Relaxed crystal structures

CaMgP2Se6 (R3), relaxed in rev-vdW-DF2:
{"group": "R3", "cell": {"a": 6.59, "c": 20.175}, "sites": [["Ca", "3a", 0, 0, 0], ["Mg", "3a", 0, 0, 0.3454], ["P", "3a", 0, 0, 0.6159], ["P", "3a", 0, 0, 0.7278], ["Se", "9b", 0.0108, 0.6333, 0.9182], ["Se", "9b", 0.0158, 0.3403, 0.4274]]}

W2Si3P6Se (P3m1), relaxed in rev-vdW-DF2:
{"group": "P3m1", "cell": {"a": 3.431, "c": 22.181}, "sites": [["W", "1a", 0, 0, 0], ["P", "1b", "1/3", "2/3", 0.065], ["P", "1b", "1/3", "2/3", 0.935], ["Si", "1b", "1/3", "2/3", 0.1666], ["Si", "1b", "1/3", "2/3", 0.8333], ["P", "1a", 0, 0, 0.2139], ["P", "1a", 0, 0, 0.7861], ["Se", "1b", "1/3", "2/3", 0.357], ["W", "1c", "2/3", "1/3", 0.4314], ["P", "1b", "1/3", "2/3", 0.4958], ["Si", "1b", "1/3", "2/3", 0.5975], ["P", "1c", "2/3", "1/3", 0.6447]]}

SiP2S (Pmmn), relaxed in rev-vdW-DF2:
{"group": "Pmmn", "origin": 2, "cell": {"a": 9.542, "b": 3.299, "c": 5.463}, "sites": [["Si", "2a", 0.25, 0.25, 0.157], ["S", "2b", 0.25, 0.75, 0.4128], ["P", "4f", 0.0561, 0.25, 0.8974]]}

WSiP3 (P-3m1), relaxed in rev-vdW-DF2:
{"group": "P-3m1", "cell": {"a": 3.426, "c": 17.657}, "sites": [["P", "2c", 0, 0, 0.0615], ["W", "2d", "1/3", "2/3", 0.1421], ["P", "2c", 0, 0, 0.2242], ["Si", "2c", 0, 0, 0.3518], ["P", "2d", "1/3", "2/3", 0.4111]]}

WAlP2S (P-3m1), relaxed in rev-vdW-DF2:
{"group": "P-3m1", "cell": {"a": 3.435, "c": 17.942}, "sites": [["P", "2c", 0, 0, 0.0605], ["W", "2d", "1/3", "2/3", 0.1397], ["P", "2c", 0, 0, 0.2208], ["Al", "2c", 0, 0, 0.3494], ["S", "2d", "1/3", "2/3", 0.4114]]}

W2Si2AsP5 (P3m1), relaxed in rev-vdW-DF2:
{"group": "P3m1", "cell": {"a": 3.457, "c": 17.807}, "sites": [["P", "1a", 0, 0, 0.0609], ["P", "1a", 0, 0, 0.9388], ["W", "1b", "1/3", "2/3", 0.14], ["W", "1c", "2/3", "1/3", 0.8595], ["P", "1a", 0, 0, 0.2207], ["P", "1a", 0, 0, 0.779], ["Si", "1a", 0, 0, 0.347], ["Si", "1a", 0, 0, 0.6524], ["As", "1b", "1/3", "2/3", 0.4131], ["P", "1c", "2/3", "1/3", 0.5941]]}

WMoSi2P6 (P-3m1), relaxed in rev-vdW-DF2:
{"group": "P-3m1", "cell": {"a": 3.421, "c": 35.324}, "sites": [["P", "2c", 0, 0, 0.0307], ["W", "2d", "1/3", "2/3", 0.0711], ["P", "2c", 0, 0, 0.1121], ["Si", "2c", 0, 0, 0.1759], ["P", "2d", "1/3", "2/3", 0.2056], ["P", "2c", 0, 0, 0.5307], ["Mo", "2d", "1/3", "2/3", 0.571], ["P", "2c", 0, 0, 0.612], ["Si", "2c", 0, 0, 0.6758], ["P", "2d", "1/3", "2/3", 0.7055]]}

WSiP3 (R3m), relaxed in rev-vdW-DF2:
{"group": "R3m", "cell": {"a": 3.418, "c": 53.211}, "sites": [["P", "3a", 0, 0, 0.0206], ["P", "3a", 0, 0, 0.9794], ["W", "3a", 0, 0, 0.3808], ["W", "3a", 0, 0, 0.2859], ["P", "3a", 0, 0, 0.0747], ["P", "3a", 0, 0, 0.9253], ["Si", "3a", 0, 0, 0.1171], ["Si", "3a", 0, 0, 0.8829], ["P", "3a", 0, 0, 0.4702], ["P", "3a", 0, 0, 0.1965]]}

WSiP3 (R-3m), relaxed in rev-vdW-DF2:
{"group": "R-3m", "cell": {"a": 3.423, "c": 53.207}, "sites": [["P", "6c", 0, 0, 0.0204], ["W", "6c", 0, 0, 0.7139], ["P", "6c", 0, 0, 0.0744], ["Si", "6c", 0, 0, 0.1168], ["P", "6c", 0, 0, 0.8032]]}

WSiP3 (P3m1), relaxed in rev-vdW-DF2:
{"group": "P3m1", "cell": {"a": 3.426, "c": 17.698}, "sites": [["P", "1a", 0, 0, 0.0619], ["P", "1a", 0, 0, 0.938], ["W", "1b", "1/3", "2/3", 0.1426], ["W", "1b", "1/3", "2/3", 0.8572], ["P", "1a", 0, 0, 0.2243], ["P", "1a", 0, 0, 0.7759], ["Si", "1a", 0, 0, 0.3516], ["Si", "1a", 0, 0, 0.6496], ["P", "1b", "1/3", "2/3", 0.4109], ["P", "1c", "2/3", "1/3", 0.5907]]}

MoSiP3 (P-3m1), relaxed in rev-vdW-DF2:
{"group": "P-3m1", "cell": {"a": 3.417, "c": 17.662}, "sites": [["P", "2c", 0, 0, 0.0613], ["Mo", "2d", "1/3", "2/3", 0.1421], ["P", "2c", 0, 0, 0.2242], ["Si", "2c", 0, 0, 0.3517], ["P", "2d", "1/3", "2/3", 0.4113]]}

WSiP3 (P-3m1), relaxed in r2SCAN+D4:
{"group": "P-3m1", "cell": {"a": 3.418, "c": 17.657}, "sites": [["P", "2c", 0, 0, 0.061], ["W", "2d", "1/3", "2/3", 0.1407], ["P", "2c", 0, 0, 0.2218], ["Si", "2c", 0, 0, 0.3486], ["P", "2d", "1/3", "2/3", 0.4065]]}

WSiP3 (P63/mmc), relaxed in rev-vdW-DF2:
{"group": "P6_3/mmc", "cell": {"a": 3.418, "c": 35.543}, "sites": [["P", "4f", "1/3", "2/3", 0.2192], ["W", "4f", "1/3", "2/3", 0.6789], ["P", "4f", "1/3", "2/3", 0.1381], ["Si", "4f", "1/3", "2/3", 0.0747], ["P", "4f", "1/3", "2/3", 0.5451]]}

WSiP3 (R3m), relaxed in rev-vdW-DF2:
{"group": "R3m", "cell": {"a": 3.383, "c": 24.751}, "sites": [["P", "3a", 0, 0, 0], ["W", "3a", 0, 0, 0.7246], ["P", "3a", 0, 0, 0.1213], ["Si", "3a", 0, 0, 0.5301], ["P", "3a", 0, 0, 0.9105]]}
